Relaxed point defects in KTaSi2O7 (P4bm)

Each is one defect in a periodic cell, named by the atoms that it adds and removes. Nearby atoms may have rearranged, and its site needn't be the most stable one. Unless it was free, the lattice is the bulk crystal's, which may come from another functional.

One interstitial H atom (HK8O56Si16Ta8, charge +1), loosely relaxed in r2SCAN:
89
Lattice="0 8.7896 -7.9895 8.7896 0 -7.9895 -8.7896 0 -7.9895" pbc="T T T"
K -1.564 5.936 -19.933
O -0.095 8.761 -19.932
O 0.015 4.387 -18.169
O 2.551 5.081 -18.105
O -3.74 6.251 -18.146
O 0.66 6.934 -18.096
O -1.864 8.12 -18.05
Ta -0.006 8.788 -17.904
Si -1.076 3.314 -17.568
Si 1.09 5.475 -17.566
Si -3.335 7.69 -17.564
Si 5.444 7.681 -17.551
O -0.994 3.341 -15.975
O -4.38 4.404 -15.978
O 4.445 4.506 -15.98
O 1.019 5.416 -15.976
O 5.222 7.622 -15.976
O -3.441 7.727 -15.974
Si -1.072 3.312 -14.382
Si 1.087 5.476 -14.386
Si -3.333 7.696 -14.385
Si 5.449 7.683 -14.401
O 3.724 2.543 -14.001
O 6.954 8.131 -14.043
Ta -0.005 8.787 -14.015
O -6.257 5.071 -13.863
O 0.657 6.934 -13.857
O -1.863 8.122 -13.896
Ta -0.014 0.001 -13.796
O -0.672 1.858 -13.822
O -2.524 3.73 -13.845
Ta -4.397 4.384 -13.818
O 0.014 4.389 -13.781
Ta 4.407 4.403 -13.824
O 2.544 5.09 -13.841
O -3.734 6.26 -13.798
O -8.115 6.939 -13.805
O 1.859 0.679 -13.723
O 5.101 6.267 -13.735
K -2.872 1.612 -11.951
K 5.918 1.612 -11.982
K -7.173 2.89 -11.985
K 1.618 2.892 -11.954
O -4.423 4.323 -11.972
O 4.367 4.317 -11.982
K -1.569 5.937 -11.988
K -5.924 7.198 -11.962
K 2.87 7.194 -11.978
O -0.09 8.764 -12.007
O -4.399 0.009 -10.164
O 4.41 0.005 -10.188
O -6.933 0.684 -10.24
O 0.004 4.401 -10.181
O -3.7 6.26 -10.218
O 0.674 6.937 -10.16
O 1.852 0.649 -10.144
O -0.661 1.855 -10.102
O 8.108 1.858 -10.141
O 3.72 2.529 -10.089
O -2.531 3.727 -10.121
O 6.259 3.74 -10.109
O 2.538 5.067 -10.095
O -5.058 2.543 -9.97
O -1.838 8.13 -9.921
Ta -4.378 4.416 -9.837
Ta 4.394 4.388 -9.837
Si -5.512 1.061 -9.581
Si 3.305 1.066 -9.58
Si -1.076 3.321 -9.577
Si 1.079 5.49 -9.579
O 0.015 0.005 -7.98
O -8.473 0.084 -7.996
H -7.518 0.329 -7.988
O -5.689 0.841 -7.988
O 3.326 0.967 -7.988
O -1.01 3.381 -7.986
O 0.982 5.48 -7.987
Si -5.513 1.06 -6.394
Si 3.306 1.06 -6.396
Si -1.07 3.319 -6.396
Si 1.077 5.492 -6.395
O -0.65 1.856 -5.873
O 3.71 2.523 -5.888
O -4.395 0.016 -5.809
O 4.413 0.006 -5.787
O 1.856 0.639 -5.83
O -2.522 3.713 -5.842
O 0.005 4.402 -5.791
Ta -0.015 0.002 -2.165

One interstitial H atom (HK8O56Si16Ta8, charge -1), loosely relaxed in r2SCAN:
89
Lattice="0 8.7896 -7.9895 8.7896 0 -7.9895 -8.7896 0 -7.9895" pbc="T T T"
Ta -0.015 8.782 -21.787
K 2.826 7.238 -19.967
O 0.053 4.315 -18.185
O -1.921 8.139 -18.222
O 4.464 8.645 -18.163
O 2.549 5.122 -18.115
O -3.779 6.286 -18.129
O 0.57 6.885 -18.116
Ta -0.051 8.764 -17.791
Si -1.09 3.292 -17.587
Si 1.071 5.458 -17.585
Si 5.555 7.635 -17.555
Si -3.333 7.725 -17.593
O -1.02 3.342 -15.991
O -4.378 4.507 -15.958
O 1.006 5.388 -15.99
O 5.637 7.689 -15.964
O -3.308 7.788 -15.991
O 8.712 8.758 -15.997
O -0.264 8.687 -15.944
Si -1.106 3.293 -14.399
Si 1.056 5.458 -14.397
Si -3.309 7.7 -14.391
Si 5.484 7.709 -14.378
O 1.831 0.655 -13.97
O -2.556 3.699 -13.861
Ta -4.427 4.378 -13.857
O -3.739 6.25 -13.861
O 0.652 6.906 -13.852
Ta -0.011 8.78 -13.859
O -0.694 1.852 -13.834
O 3.703 2.53 -13.826
O -0.03 4.381 -13.798
Ta 4.37 4.39 -13.812
O 2.5 5.046 -13.841
O -6.29 5.068 -13.843
O 5.028 6.262 -13.85
O -8.171 6.907 -13.842
O -1.892 8.105 -13.754
O -4.415 8.77 -13.817
O 6.89 8.134 -13.718
O 0.103 0.024 -11.963
K -2.888 1.549 -11.987
K 5.883 1.528 -11.956
K 1.536 2.821 -11.955
O -4.418 4.369 -12.001
O 4.381 4.406 -11.974
K -1.597 5.923 -11.992
K 2.817 7.229 -11.98
K 7.185 5.929 -11.936
H 3.141 1.034 -11.438
O -4.434 0.012 -10.183
O -5.116 2.542 -10.177
O -0.039 4.39 -10.181
O -1.812 8.044 -10.2
O -6.959 0.687 -10.057
O -0.695 1.837 -10.123
O 8.047 1.821 -10.138
O -2.57 3.659 -10.131
O 6.275 3.799 -10.129
O 2.511 5.045 -10.121
O -3.635 6.164 -10.077
O 0.686 6.924 -10.13
O 3.784 2.616 -9.968
Si 3.317 1.034 -9.871
Ta -4.409 4.378 -9.858
Ta -0.017 8.771 -9.855
Ta 4.383 4.402 -9.826
O 1.727 0.606 -9.748
Si -5.491 1.104 -9.576
Si -1.109 3.287 -9.586
Si 1.062 5.464 -9.586
O 3.563 0.975 -8.175
O -5.334 1.093 -7.995
O -1.047 3.363 -7.992
O -4.432 4.352 -8.003
O 0.983 5.406 -7.991
Si 3.319 1.073 -6.623
Si -5.478 1.084 -6.403
Si -1.11 3.299 -6.399
Si 1.048 5.463 -6.398
O 1.831 0.669 -6.116
O 3.679 2.526 -5.988
O 4.358 0 -5.889
O -0.711 1.851 -5.851
O -2.554 3.726 -5.855
O -0.02 4.371 -5.797
O 0.109 0.029 -4.017
K 1.562 2.751 -4.044
